Relaxed surfaces of Lu2O3 (Ia-3)

Miller indices refer to the conventional cell with roughly a = 10.3 Å. A slab's termination, or an adsorbate's site, needn't be the most stable one. Unless it was free, the lattice is the bulk crystal's, which may come from another functional.

A (111) slab (64 Lu and 96 O atoms), relaxed in r2SCAN:
160
Lattice="14.6495 0 0 7.3248 12.6869 0 0 0 26.2936" pbc="T T F"
O 5.561 3.183 7.675
O 9.112 3.224 7.675
O 7.301 6.279 7.675
O 7.553 0.042 8
O 3.584 6.125 8
O 10.837 6.52 8
O 14.836 6.406 8.133
O 12.78 9.322 8.133
O 16.333 9.645 8.133
O 16.585 3.406 8.17
O 9.306 9.308 8.17
O 18.057 12.66 8.17
Lu 7.325 4.229 8.407
Lu 12.808 7.166 8.497
Lu 16.689 7.509 8.497
Lu 14.451 10.699 8.497
Lu 5.835 1.267 8.59
Lu 10.635 4.42 8.59
Lu 5.504 7.001 8.59
Lu 9.158 1.335 8.722
Lu 3.903 4.088 8.722
Lu 8.914 7.263 8.722
Lu 14.752 4.311 8.752
Lu 11.007 10.443 8.752
Lu 18.19 10.62 8.752
Lu 12.501 0.876 9.003
Lu 1.832 1.423 9.003
Lu 7.641 10.389 9.003
O 14.329 2.055 9.087
O 20.355 11.381 9.087
O 9.265 11.937 9.087
O 12.701 4.958 9.329
O 18.654 8.52 9.329
O 12.593 11.895 9.329
O 3.903 1.837 9.512
O 11.107 2.461 9.512
O 6.965 8.388 9.512
O 7.277 2.295 9.72
O 5.674 5.237 9.72
O 9.023 5.154 9.72
O 16.321 7.398 10.607
O 12.896 7.54 10.607
O 14.731 10.435 10.607
O 14.987 4.303 10.872
O 10.882 10.243 10.872
O 18.079 10.828 10.872
O 9.325 0.783 11.001
O 3.34 4.219 11.001
O 9.309 7.684 11.001
O 12.722 0.782 11.137
O 1.641 1.278 11.137
O 7.611 10.627 11.137
Lu 13.047 5.418 11.442
Lu 18.083 8.59 11.442
Lu 12.818 11.366 11.442
Lu 14.355 2.264 11.473
Lu 20.161 11.3 11.473
Lu 9.433 11.81 11.473
Lu 10.93 2.122 11.661
Lu 3.698 2.161 11.661
Lu 7.347 8.404 11.661
Lu 14.65 8.458 11.653
Lu 7.591 1.997 11.823
Lu 5.259 5.114 11.823
Lu 9.124 5.575 11.823
Lu 16.523 5.562 11.843
Lu 11.205 8.284 11.843
Lu 16.221 11.528 11.843
O 5.659 2.975 12.175
O 9.243 3.413 12.175
O 7.072 6.298 12.175
O 3.978 0.01 12.314
O 12.652 3.44 12.314
O 5.344 9.237 12.314
O 11.22 6.097 12.412
O 18.408 6.668 12.412
O 14.32 12.608 12.412
O 14.573 6.485 12.696
O 16.396 9.378 12.696
O 12.98 9.511 12.696
O 14.726 1.973 13.597
O 8.995 11.634 13.597
O 20.228 11.767 13.597
O 10.891 1.79 13.882
O 3.429 2.361 13.882
O 7.654 8.537 13.882
O 16.647 5.018 13.98
O 10.672 8.448 13.98
O 16.63 11.908 13.98
O 7.578 2.16 14.119
O 5.406 5.045 14.119
O 8.99 5.483 14.119
Lu 3.444 0.174 14.451
Lu 5.525 2.883 14.47
Lu 12.776 2.896 14.451
Lu 9.391 3.344 14.47
Lu 7.059 6.461 14.47
Lu 5.753 9.617 14.451
Lu 0 0 14.641
Lu 7.302 0.054 14.632
Lu 3.72 6.336 14.632
Lu 10.952 6.297 14.632
Lu 14.944 6.194 14.821
Lu 12.541 9.335 14.821
Lu 16.463 9.845 14.821
Lu 16.252 3.04 14.851
Lu 9.156 9.779 14.851
Lu 18.541 12.555 14.851
O 13.009 7.18 15.157
O 16.577 7.676 15.157
O 14.363 10.518 15.157
O 5.341 0.773 15.293
O 11.309 4.239 15.293
O 5.324 7.675 15.293
O 14.312 4.155 15.422
O 18.544 10.317 15.422
O 11.092 10.901 15.422
O 1.753 0.918 15.687
O 12.978 1.059 15.687
O 7.243 10.71 15.687
O 8.975 3.221 16.574
O 5.626 3.303 16.574
O 7.372 6.162 16.574
O 7.685 0.07 16.781
O 3.543 5.997 16.781
O 10.747 6.62 16.781
O 16.598 3.499 16.964
O 9.381 9.25 16.964
O 17.969 12.625 16.964
O 14.97 6.403 17.207
O 12.709 9.208 17.207
O 16.269 9.763 17.207
Lu 12.817 7.035 17.291
Lu 16.798 7.582 17.291
Lu 14.334 10.756 17.291
Lu 14.547 4.147 17.542
Lu 18.434 10.525 17.542
Lu 10.967 10.702 17.542
Lu 5.735 1.195 17.571
Lu 10.747 4.37 17.571
Lu 5.492 7.122 17.571
Lu 9.145 1.457 17.704
Lu 4.014 4.038 17.704
Lu 8.815 7.191 17.704
Lu 12.61 0.949 17.797
Lu 1.842 1.292 17.797
Lu 7.523 10.446 17.797
Lu 7.325 4.229 17.886
O 12.714 5.052 18.124
O 18.567 8.485 18.124
O 12.668 11.837 18.124
O 14.463 2.051 18.16
O 20.291 11.5 18.16
O 9.195 11.823 18.16
O 3.813 1.937 18.293
O 11.065 2.333 18.293
O 7.096 8.416 18.293
O 7.348 2.178 18.618
O 5.537 5.234 18.618
O 9.089 5.274 18.618
